Relaxed structures: Fm-3m GeTe(100) on Cmce Ba2PdF6(100)

2 cells of GeTe(100) on 1 of Ba2PdF6(100), with [010] along [001]; the film is strained by +3.3% and +3.3% in the plane and −0.2% along its normal. The learned potential PET-MAD placed the film on the substrate, for up to three pairs of terminations. DFT then relaxed up to 6 Å on each side of the interface, with the rest of the substrate held and the rest of the film rigid, and the same atoms of each slab alone.

The interface (12 Ba, 36 F, 16 Ge, 6 Pd and 16 Te atoms), relaxed in r2SCAN+rVV10:
86
Lattice="6.1398 0 0 0 6.141 0 0 0 61.44" pbc="T T F"
F 1.495 1.486 6.693
F 4.655 4.646 6.697
Ba 0.005 3.067 7.916
Ba 3.072 6.137 7.915
F 5.14 1 9.262
F 2.086 2.078 9.319
F 4.071 4.059 9.326
F 1.003 5.144 9.257
Pd 0.001 0 10.671
Pd 3.074 3.067 10.7
F 5.154 0.982 12.085
F 2.084 2.089 12.085
F 4.056 4.052 12.085
F 0.986 5.159 12.085
Ba 3.07 0 13.415
Ba 0 3.071 13.415
F 1.535 1.502 14.944
F 4.605 1.568 14.944
F 1.535 4.573 14.944
F 4.605 4.639 14.944
Ba 0 0 16.474
Ba 3.07 3.071 16.474
F 4.056 0.982 17.803
F 0.986 2.089 17.803
F 5.154 4.052 17.803
F 2.084 5.159 17.803
Pd 3.07 0 19.207
Pd 0 3.071 19.207
F 4.056 0.982 20.61
F 0.986 2.089 20.61
F 5.154 4.052 20.61
F 2.084 5.159 20.61
Ba 0 0 21.94
Ba 3.07 3.071 21.94
F 1.535 1.502 23.469
F 4.605 1.568 23.469
F 1.535 4.573 23.469
F 4.605 4.639 23.469
Ba 3.07 0 24.999
Ba 0 3.071 24.999
F 3.883 3.88 26.159
F 5.133 0.985 26.36
F 0.98 5.138 26.359
F 1.928 1.934 26.478
Pd 3.019 3.023 27.718
Pd 6.08 6.085 27.778
F 4.131 4.116 28.946
F 5.025 0.91 29.222
F 0.883 5.006 29.22
F 2.159 2.188 29.32
Ba 2.944 6.023 30.345
Ba 6.01 2.954 30.418
F 0.973 0.944 31.654
F 4.167 4.216 31.723
Ge 0.923 0.867 33.737
Te 4.275 1.038 33.679
Te 1.236 4.172 33.671
Ge 4.027 4.271 33.788
Ge 4.005 1.236 36.714
Ge 0.94 3.903 36.738
Te 1.225 1.087 36.793
Te 4.295 4.056 36.816
Ge 1.191 1.027 39.74
Te 4.261 1.027 39.74
Te 1.191 4.098 39.74
Ge 4.261 4.098 39.74
Te 1.191 1.027 42.707
Ge 4.261 1.027 42.707
Ge 1.191 4.098 42.707
Te 4.261 4.098 42.707
Ge 1.191 1.027 45.675
Te 4.261 1.027 45.675
Te 1.191 4.098 45.675
Ge 4.261 4.098 45.675
Te 1.191 1.027 48.642
Ge 4.261 1.027 48.642
Ge 1.191 4.098 48.642
Te 4.261 4.098 48.642
Te 4.392 0.908 51.786
Te 1.322 3.978 51.786
Ge 1.095 1.105 51.886
Ge 4.165 4.175 51.886
Ge 4.148 1.162 54.531
Ge 1.079 4.232 54.531
Te 1.324 0.913 54.675
Te 4.394 3.983 54.675

The strained slab of Fm-3m GeTe(100) alone (16 Ge and 16 Te atoms), relaxed in r2SCAN+rVV10:
32
Lattice="6.1398 0 0 0 6.141 0 0 0 34.56" pbc="T T F"
Te 4.348 0.928 6.828
Te 1.279 4.143 6.827
Ge 0.962 0.777 6.979
Ge 4.032 4.298 6.979
Ge 4.077 1.162 9.627
Ge 1.009 3.913 9.625
Te 1.268 1.043 9.727
Te 4.338 4.03 9.728
Ge 1.138 1 12.832
Te 4.208 1 12.832
Te 1.138 4.071 12.832
Ge 4.208 4.071 12.832
Te 1.138 1 15.799
Ge 4.208 1 15.799
Ge 1.138 4.071 15.799
Te 4.208 4.071 15.799
Ge 1.138 1 18.767
Te 4.208 1 18.767
Te 1.138 4.071 18.767
Ge 4.208 4.071 18.767
Te 1.138 1 21.734
Ge 4.208 1 21.734
Ge 1.138 4.071 21.734
Te 4.208 4.071 21.734
Te 4.338 0.881 24.878
Te 1.269 3.951 24.878
Ge 1.042 1.078 24.978
Ge 4.112 4.148 24.978
Ge 4.095 1.135 27.623
Ge 1.025 4.205 27.623
Te 1.271 0.886 27.767
Te 4.341 3.957 27.767
